Crystal record: Cs4Ca2Cl4IBr3 (Amm2)

Cs4Ca2Cl4IBr3 was built from Cs2CaCl2I2 (I4/mmm; itself a constructed crystal) by replacing 75% of the I by Br in an ordered pattern.

How was it computed?
HSE06: hybrid DFT (VASP), gave the structure
PET-OMAD-S: machine-learned potential, relaxed for itself
revTPSS: meta-GGA DFT (VASP), at the HSE06 geometry

Computing times, on virtual CPUs of a shared Intel Xeon server
Method | k-points | One run
HSE06 (VASP) | 2×2×2 | 4.9 min on 8 CPUs
r2SCAN (VASP) | 4×4×4 | 3.2 min on 6 CPUs
revTPSS (VASP) | 4×4×4 | 12 min on 2 CPUs
PBE0 (VASP) | 2×2×2 | 1.8 min on 16 CPUs
PET-OMAD-S | n/a | under 1 s on 1 CPU
One run is the wall time to compute the 14-atom cell from scratch, at fixed geometry with those k-points, plus any analysis of its bands, orbitals and charges, which differs between methods. Semilocal runs correct the energies, forces and stresses of HSE06 (VASP) for a coarse k-mesh, and a single run's time leaves them out.

Spin-orbit coupling is left out of the properties listed below, though the crystal holds I. The formation energy's elemental references include the Br2 molecule and the I2 molecule. The HSE06 k-mesh is coarse, which can put its gap about 0.05 eV off.

Where are the atoms?
data_Cs4Ca2Cl4IBr3
_symmetry_space_group_name_H-M 'Amm2'
_symmetry_Int_Tables_number 38
_cell_length_a 7.718
_cell_length_b 7.72
_cell_length_c 18.564
_cell_angle_alpha 90
_cell_angle_beta 90
_cell_angle_gamma 90
loop_
_atom_site_label
_atom_site_fract_x
_atom_site_fract_y
_atom_site_fract_z
Cl1 0.2499 0.251 0.0008
Ca1 0 0 0.0007
Ca2 0.5 0 0.5051
Br1 0 0 0.1572
Br2 0.5 0 0.6598
I1 0.5 0 0.3343
Br3 0 0 0.8439
Cs1 0 0 0.3601
Cs2 0.5 0 0.8607
Cs3 0.5 0 0.132
Cs4 0 0 0.6428

What does the calculation predict?
Property | Method and value
Band gap (eV) | HSE06 gives 5.46, revTPSS gives 4.83
Formation energy (eV/atom) | HSE06 gives −2.219, PET-OMAD-S gives −2.141
Volume per atom (Å³) | HSE06 gives 39.50, PET-OMAD-S gives 37.05
Bulk modulus (GPa) | PET-OMAD-S gives 17

In HSE06 the gap is direct in this ordered cell; the valence edge is mainly I p; the conduction edge is mainly Cs s, Br s and Cl s.

What is known of its stability?
At 0 K, PET-OMAD-S finds no imaginary vibration in a supercell of 56 atoms.